Relaxed point defects in GeBi3MoVO12 (P1)

Each is one defect in a periodic cell, named by the atoms that it adds and removes. Nearby atoms may have rearranged, and its site needn't be the most stable one. Unless it was free, the lattice is the bulk crystal's, which may come from another functional.

One interstitial He atom (Bi12Ge4HeMo4O48V4), relaxed in r2SCAN with the lattice free:
73
Lattice="0.1559 8.7696 -5.4086 0.1036 -9.0032 -5.4061 -9.7983 -18.1231 -16.2168" pbc="T T T"
V -9.578 -21.032 -24.35
Bi -9.421 -15.373 -24.01
O -8.738 -17.296 -22.85
O -8.072 -14.618 -22.395
Bi -7.159 -11.968 -21.57
O -8.479 -19.184 -20.77
O -8.446 -10.296 -20.769
O -8.039 -16.36 -20.199
O -8.793 -13.015 -19.961
O -8.802 -21.908 -19.909
O -5.965 -11.18 -19.802
V -9.688 -20.904 -18.908
Bi -7.179 -18.258 -18.905
Bi -7.168 -9.371 -18.925
Bi -9.58 -15.262 -18.651
O -8.459 -19.972 -18.023
O -8.467 -11.116 -18.028
O -5.396 -13.145 -17.942
O -6.295 -16.19 -17.663
O -6.24 -7.335 -17.641
O -8.823 -17.18 -17.429
O -5.915 -10.264 -17.095
O -8.247 -14.49 -16.974
Ge -4.72 -9.222 -16.279
Bi -7.295 -11.845 -16.16
Mo -7.117 -15.567 -16.081
Mo -7.053 -6.699 -16.077
O -6.152 -14.363 -15.312
O -6.113 -5.492 -15.281
O -5.769 -17.106 -15.215
O -5.692 -8.209 -15.191
O -8.181 -16.207 -14.756
O -3.027 -7.294 -14.774
O -3.926 -3.959 -14.637
O -6.06 -11.096 -14.401
V -4.752 -11.915 -13.517
He -2.177 -5.025 -13.495
V -4.749 -3.018 -13.544
Bi -4.631 -15.146 -13.231
Bi -4.649 -6.271 -13.223
O -3.522 -10.991 -12.63
O -3.498 -2.151 -12.635
O -5.51 -13.013 -12.492
O -3.897 -8.18 -12.05
O -3.842 0.704 -12.037
O -6.045 -10.152 -11.694
O -0.933 -1.289 -11.708
O -3.351 -5.516 -11.486
Ge -4.86 -9.105 -10.87
Bi -2.324 -2.84 -10.759
Mo -2.163 -6.572 -10.659
O -3.641 -10.049 -9.97
O -3.601 -1.161 -9.967
O -1.195 -5.374 -9.874
O -0.767 0.757 -9.824
O -3.215 -7.262 -9.344
O -3.968 -3.898 -9.124
O -1.099 -2.083 -8.998
Bi -2.345 -9.149 -8.119
Bi -2.325 -0.238 -8.123
O -0.545 -4.013 -7.124
O -0.438 4.913 -7.022
O -1.435 -7.125 -6.888
O -1.439 1.834 -6.812
O -1.094 -1.137 -6.282
O -3.377 -5.385 -6.203
Ge 0.103 -0.107 -5.453
Bi -2.466 -2.721 -5.372
Mo -2.236 -6.472 -5.313
O -1.213 -5.279 -4.618
O -0.885 0.887 -4.365
O -1.23 -2.018 -3.58
Ge -0.012 -0.004 -0.068
